Relaxed structures from a DFT study of Co on Zn's site at the prismatic stacking fault on (11-20) in ZnO (P63mc)

They can include metastable forms and reference structures, such as a clean host or a free molecule. Learned potentials proposed many of the starting structures, and made any amorphous part.

A guest at one site (CoO120Zn119, net moment 3 μB), relaxed in r2SCAN:
240
Lattice="10.4233 0 0 0 11.2085 0 -2.6058 0 24.4823" pbc="T T T"
Zn 0.001 0.933 0.693
O 3.234 0.934 0.694
Zn 5.213 0.933 0.693
O 8.446 0.934 0.694
O 0.628 4.669 0.694
Zn 2.607 4.67 0.694
O 5.84 4.669 0.694
Zn 7.819 4.67 0.694
Zn 0.001 6.537 0.694
O 3.234 6.538 0.694
Zn 5.213 6.537 0.693
O 8.446 6.538 0.694
O 0.628 10.274 0.694
Zn 2.607 10.274 0.693
O 5.84 10.273 0.694
Zn 7.819 10.274 0.693
O 0.628 1.867 2.312
Zn 2.607 1.868 2.311
O 5.84 1.867 2.311
Zn 7.819 1.868 2.311
Zn 0.001 3.735 2.311
O 3.235 3.736 2.311
Zn 5.214 3.735 2.311
O 8.446 3.736 2.312
O 0.628 7.471 2.312
Zn 2.607 7.472 2.311
O 5.84 7.471 2.311
Zn 7.819 7.472 2.311
Zn 0.001 9.339 2.311
O 3.234 9.34 2.312
Zn 5.213 9.339 2.311
O 8.446 9.34 2.312
Zn 0.001 0.932 3.929
O 3.235 0.935 3.929
Zn 5.214 0.932 3.929
O 8.446 0.935 3.929
O 0.63 4.67 3.926
Zn 2.608 4.672 3.928
O 5.84 4.668 3.93
Zn 7.82 4.67 3.93
Zn 0.001 6.537 3.929
O 3.235 6.54 3.93
Zn 5.214 6.536 3.929
O 8.446 6.539 3.929
O 0.629 10.272 3.929
Zn 2.607 10.275 3.929
O 5.84 10.272 3.929
Zn 7.819 10.275 3.929
O 0.631 1.859 5.548
Zn 2.608 1.869 5.547
O 5.841 1.864 5.548
Zn 7.821 1.872 5.547
Co 0.008 3.732 5.547
O 3.233 3.739 5.548
Zn 5.213 3.732 5.547
O 8.445 3.739 5.548
O 0.629 7.468 5.548
Zn 2.608 7.475 5.547
O 5.841 7.468 5.548
Zn 7.819 7.475 5.547
Zn 0.002 9.336 5.547
O 3.235 9.343 5.548
Zn 5.213 9.336 5.547
O 8.447 9.343 5.548
Zn 0.001 0.922 7.161
O 3.237 0.941 7.165
Zn 5.214 0.923 7.161
O 8.448 0.941 7.165
O 0.632 4.663 7.169
Zn 2.607 4.681 7.162
O 5.842 4.661 7.165
Zn 7.819 4.679 7.16
Zn 0.001 6.527 7.161
O 3.237 6.546 7.165
Zn 5.213 6.527 7.161
O 8.448 6.545 7.165
O 0.631 10.265 7.165
Zn 2.607 10.284 7.161
O 5.842 10.265 7.165
Zn 7.818 10.284 7.161
O 0.641 1.858 8.777
Zn 2.618 1.877 8.792
O 5.853 1.858 8.777
Zn 7.829 1.877 8.792
Zn 0.011 3.726 8.793
O 3.248 3.744 8.777
Zn 5.224 3.726 8.792
O 8.458 3.745 8.777
O 0.641 7.462 8.777
Zn 2.618 7.481 8.792
O 5.853 7.462 8.777
Zn 7.829 7.481 8.792
Zn 0.012 9.33 8.793
O 3.247 9.349 8.777
Zn 5.223 9.33 8.792
O 8.458 9.349 8.777
Zn 0.03 0.966 10.378
O 3.271 0.993 10.385
Zn 5.241 0.966 10.378
O 8.483 0.993 10.386
O 0.665 4.609 10.386
Zn 2.636 4.636 10.378
O 5.877 4.609 10.386
Zn 7.847 4.636 10.378
Zn 0.03 6.57 10.378
O 3.271 6.597 10.385
Zn 5.241 6.57 10.378
O 8.483 6.597 10.386
O 0.665 10.214 10.386
Zn 2.636 10.24 10.378
O 5.877 10.214 10.386
Zn 7.847 10.241 10.378
O 0.665 0.993 12.249
O 5.877 0.993 12.249
O 3.271 4.609 12.249
O 8.482 4.609 12.249
O 0.665 6.597 12.248
O 5.877 6.598 12.248
O 3.271 10.214 12.249
O 8.482 10.214 12.248
Zn 2.636 0.966 12.256
Zn 7.847 0.966 12.256
Zn 0.03 4.636 12.257
Zn 5.242 4.636 12.256
Zn 2.636 6.57 12.256
Zn 7.847 6.57 12.256
Zn 0.03 10.241 12.256
Zn 5.242 10.241 12.256
Zn 0.012 1.877 13.842
Zn 5.223 1.877 13.842
Zn 2.618 3.726 13.842
Zn 7.829 3.726 13.842
Zn 0.012 7.481 13.842
Zn 5.223 7.481 13.842
Zn 2.618 9.33 13.842
Zn 7.829 9.33 13.842
O 3.247 1.858 13.857
O 8.459 1.858 13.857
O 0.641 3.745 13.857
O 5.853 3.745 13.857
O 3.247 7.462 13.857
O 8.459 7.462 13.857
O 0.641 9.349 13.857
O 5.853 9.349 13.857
O 0.631 0.941 15.469
Zn 2.607 0.923 15.473
O 5.842 0.941 15.469
Zn 7.819 0.923 15.473
Zn 0.001 4.68 15.473
O 3.236 4.661 15.469
Zn 5.213 4.68 15.473
O 8.448 4.661 15.469
O 0.631 6.545 15.469
Zn 2.607 6.527 15.473
O 5.842 6.545 15.469
Zn 7.819 6.527 15.473
Zn 0.001 10.284 15.473
O 3.236 10.266 15.469
Zn 5.213 10.284 15.473
O 8.448 10.266 15.469
Zn 0.002 1.871 17.087
O 3.235 1.864 17.086
Zn 5.213 1.871 17.087
O 8.447 1.864 17.086
O 0.629 3.739 17.086
Zn 2.608 3.732 17.087
O 5.841 3.739 17.086
Zn 7.819 3.732 17.087
Zn 0.002 7.475 17.087
O 3.235 7.468 17.086
Zn 5.213 7.475 17.087
O 8.447 7.468 17.086
O 0.629 9.343 17.086
Zn 2.608 9.336 17.087
O 5.841 9.343 17.086
Zn 7.819 9.336 17.087
O 0.629 0.935 18.705
Zn 2.607 0.932 18.705
O 5.84 0.935 18.705
Zn 7.819 0.932 18.705
O -1.977 4.668 18.705
Zn 0.001 4.671 18.705
O 3.234 4.668 18.705
Zn 5.213 4.671 18.705
O 0.629 6.539 18.705
Zn 2.607 6.536 18.705
O 5.84 6.539 18.705
Zn 7.819 6.536 18.705
O -1.977 10.272 18.705
Zn 0.001 10.275 18.705
O 3.234 10.272 18.705
Zn 5.213 10.275 18.705
O -1.977 1.867 20.322
Zn 0.001 1.868 20.323
O 3.234 1.867 20.322
Zn 5.213 1.868 20.323
O 0.628 3.736 20.323
Zn 2.607 3.735 20.323
O 5.84 3.736 20.322
Zn 7.819 3.735 20.323
O -1.977 7.471 20.322
Zn 0.001 7.472 20.323
O 3.234 7.471 20.322
Zn 5.213 7.472 20.323
O 0.628 9.34 20.322
Zn 2.607 9.339 20.323
O 5.84 9.34 20.322
Zn 7.819 9.339 20.323
O 0.628 0.934 21.94
Zn 2.607 0.933 21.94
O 5.84 0.934 21.94
Zn 7.819 0.933 21.94
O -1.977 4.669 21.94
Zn 0.001 4.67 21.94
O 3.234 4.669 21.94
Zn 5.213 4.67 21.94
O 0.628 6.538 21.94
Zn 2.607 6.537 21.94
O 5.84 6.538 21.94
Zn 7.819 6.537 21.94
O -1.977 10.273 21.94
Zn 0.001 10.274 21.94
O 3.234 10.273 21.94
Zn 5.213 10.274 21.94
O -1.977 1.867 23.558
Zn 0.001 1.868 23.558
O 3.234 1.867 23.558
Zn 5.213 1.868 23.558
O 0.628 3.736 23.558
Zn 2.607 3.735 23.558
O 5.84 3.736 23.558
Zn 7.818 3.735 23.558
O -1.977 7.471 23.558
Zn 0.001 7.472 23.558
O 3.234 7.471 23.558
Zn 5.213 7.472 23.558
O 0.628 9.34 23.558
Zn 2.607 9.339 23.558
O 5.84 9.34 23.558
Zn 7.819 9.339 23.558

A guest at one site (CoO120Zn119, net moment 3 μB), relaxed in r2SCAN:
240
Lattice="10.4233 0 0 0 11.2085 0 -2.6058 0 24.4823" pbc="T T T"
Zn 0.001 0.934 0.694
O 3.233 0.935 0.694
Zn 5.212 0.934 0.694
O 8.446 0.935 0.695
O 0.628 4.67 0.694
Zn 2.607 4.67 0.693
O 5.841 4.673 0.698
Zn 7.818 4.672 0.695
Zn 0.001 6.538 0.694
O 3.233 6.539 0.694
Zn 5.212 6.539 0.694
O 8.446 6.539 0.694
O 0.628 10.275 0.694
Zn 2.606 10.275 0.694
O 5.839 10.275 0.695
Zn 7.818 10.275 0.694
O 0.628 1.868 2.312
Zn 2.606 1.869 2.312
O 5.839 1.868 2.312
Zn 7.818 1.869 2.312
Zn 0.001 3.736 2.312
O 3.233 3.737 2.312
Zn 5.212 3.736 2.312
O 8.446 3.737 2.312
O 0.628 7.472 2.312
Zn 2.606 7.473 2.312
O 5.839 7.472 2.312
Zn 7.818 7.473 2.312
Zn 0 9.34 2.312
O 3.233 9.342 2.312
Zn 5.212 9.34 2.312
O 8.445 9.341 2.312
Zn 0 0.933 3.93
O 3.234 0.936 3.93
Zn 5.212 0.933 3.93
O 8.445 0.936 3.93
O 0.628 4.669 3.93
Zn 2.606 4.672 3.93
O 5.839 4.669 3.93
Zn 7.818 4.672 3.93
Zn 0 6.537 3.93
O 3.234 6.54 3.93
Zn 5.212 6.537 3.929
O 8.445 6.54 3.93
O 0.628 10.273 3.93
Zn 2.606 10.276 3.93
O 5.839 10.273 3.93
Zn 7.818 10.276 3.93
O 0.628 1.865 5.549
Zn 2.607 1.872 5.548
O 5.84 1.865 5.549
Zn 7.818 1.872 5.548
Zn 0.001 3.733 5.548
O 3.234 3.74 5.549
Zn 5.213 3.733 5.548
O 8.446 3.74 5.549
O 0.628 7.469 5.549
Zn 2.607 7.476 5.548
O 5.84 7.469 5.549
Zn 7.818 7.476 5.548
Zn 0.001 9.337 5.548
O 3.234 9.344 5.549
Zn 5.213 9.337 5.548
O 8.446 9.344 5.549
Zn 0 0.924 7.162
O 3.236 0.942 7.165
Zn 5.212 0.923 7.162
O 8.447 0.942 7.165
O 0.63 4.662 7.165
Zn 2.606 4.681 7.162
O 5.841 4.662 7.166
Zn 7.818 4.681 7.162
Zn 0 6.528 7.162
O 3.236 6.546 7.165
Zn 5.212 6.528 7.162
O 8.447 6.546 7.165
O 0.63 10.267 7.165
Zn 2.606 10.285 7.162
O 5.841 10.267 7.165
Zn 7.818 10.285 7.162
O 0.64 1.859 8.778
Zn 2.617 1.878 8.793
O 5.852 1.859 8.778
Zn 7.828 1.878 8.793
Zn 0.011 3.727 8.793
O 3.246 3.746 8.778
Zn 5.223 3.727 8.793
O 8.458 3.746 8.778
O 0.64 7.463 8.778
Zn 2.617 7.482 8.793
O 5.852 7.463 8.778
Zn 7.828 7.482 8.793
Zn 0.011 9.331 8.793
O 3.246 9.35 8.778
Zn 5.223 9.331 8.793
O 8.458 9.35 8.778
Zn 0.029 0.967 10.379
O 3.27 0.994 10.386
Zn 5.241 0.967 10.379
O 8.482 0.994 10.386
O 0.664 4.61 10.386
Zn 2.635 4.637 10.379
O 5.876 4.61 10.386
Zn 7.847 4.637 10.379
Zn 0.029 6.571 10.379
O 3.27 6.598 10.386
Zn 5.241 6.571 10.379
O 8.482 6.598 10.386
O 0.664 10.215 10.386
Zn 2.635 10.241 10.379
O 5.876 10.215 10.386
Zn 7.847 10.241 10.379
O 0.664 0.994 12.249
O 5.876 0.994 12.249
O 3.27 4.61 12.249
O 8.482 4.61 12.249
O 0.664 6.598 12.249
O 5.876 6.598 12.249
O 3.27 10.215 12.249
O 8.482 10.215 12.249
Zn 2.635 0.967 12.257
Zn 7.847 0.967 12.257
Zn 0.029 4.637 12.257
Zn 5.241 4.637 12.257
Zn 2.635 6.571 12.257
Zn 7.847 6.572 12.257
Zn 0.029 10.241 12.257
Zn 5.241 10.241 12.257
Zn 0.011 1.878 13.843
Zn 5.223 1.878 13.843
Zn 2.617 3.727 13.843
Zn 7.828 3.727 13.843
Zn 0.011 7.482 13.843
Zn 5.223 7.482 13.843
Zn 2.617 9.331 13.843
Zn 7.828 9.331 13.843
O 3.246 1.859 13.858
O 8.458 1.859 13.858
O 0.64 3.746 13.858
O 5.852 3.746 13.858
O 3.246 7.463 13.858
O 8.458 7.463 13.858
O 0.64 9.35 13.858
O 5.852 9.35 13.858
O 0.63 0.942 15.47
Zn 2.606 0.923 15.474
O 5.841 0.942 15.47
Zn 7.818 0.924 15.474
Zn 0 4.681 15.474
O 3.236 4.662 15.47
Zn 5.212 4.681 15.474
O 8.447 4.662 15.47
O 0.63 6.546 15.47
Zn 2.606 6.528 15.474
O 5.841 6.546 15.47
Zn 7.818 6.528 15.474
Zn 0 10.285 15.474
O 3.236 10.267 15.47
Zn 5.212 10.285 15.474
O 8.447 10.267 15.47
Zn 0.001 1.872 17.087
O 3.234 1.865 17.087
Zn 5.213 1.872 17.087
O 8.446 1.865 17.087
O 0.628 3.74 17.087
Zn 2.607 3.733 17.087
O 5.84 3.74 17.087
Zn 7.818 3.733 17.088
Zn 0.001 7.476 17.088
O 3.234 7.469 17.087
Zn 5.213 7.476 17.088
O 8.446 7.469 17.087
O 0.628 9.344 17.087
Zn 2.607 9.337 17.087
O 5.84 9.344 17.087
Zn 7.818 9.337 17.088
O 0.628 0.936 18.705
Zn 2.606 0.933 18.706
O 5.839 0.936 18.705
Zn 7.818 0.933 18.706
O -1.978 4.669 18.705
Zn 0 4.672 18.706
O 3.233 4.669 18.705
Zn 5.212 4.672 18.706
O 0.628 6.54 18.705
Zn 2.606 6.537 18.706
O 5.839 6.54 18.705
Zn 7.818 6.537 18.706
O -1.978 10.273 18.705
Zn 0 10.276 18.706
O 3.234 10.273 18.705
Zn 5.212 10.276 18.706
O -1.978 1.868 20.323
Zn 0 1.869 20.323
O 3.233 1.868 20.323
Zn 5.212 1.869 20.323
O 0.627 3.737 20.323
Zn 2.606 3.736 20.323
O 5.84 3.737 20.323
Zn 7.818 3.736 20.323
O -1.978 7.472 20.323
Zn 0 7.473 20.323
O 3.233 7.472 20.323
Zn 5.212 7.473 20.323
O 0.627 9.342 20.323
Zn 2.606 9.34 20.323
O 5.839 9.341 20.323
Zn 7.818 9.34 20.323
O 0.627 0.935 21.941
Zn 2.606 0.934 21.941
O 5.84 0.935 21.941
Zn 7.818 0.934 21.941
O -1.978 4.67 21.941
Zn 0.001 4.671 21.942
O 3.235 4.673 21.937
Zn 5.212 4.672 21.94
O 0.627 6.539 21.941
Zn 2.606 6.539 21.941
O 5.84 6.539 21.941
Zn 7.818 6.539 21.941
O -1.978 10.275 21.941
Zn 0 10.275 21.941
O 3.233 10.275 21.941
Zn 5.212 10.275 21.941
O -1.978 1.869 23.559
Zn 0.001 1.87 23.559
O 3.235 1.864 23.559
Zn 5.212 1.868 23.559
O 0.626 3.737 23.559
Co 2.612 3.737 23.559
O 5.838 3.737 23.559
Zn 7.818 3.737 23.559
O -1.978 7.473 23.559
Zn 0 7.473 23.559
O 3.233 7.473 23.559
Zn 5.212 7.473 23.559
O 0.628 9.341 23.559
Zn 2.606 9.341 23.559
O 5.839 9.341 23.559
Zn 7.818 9.341 23.559
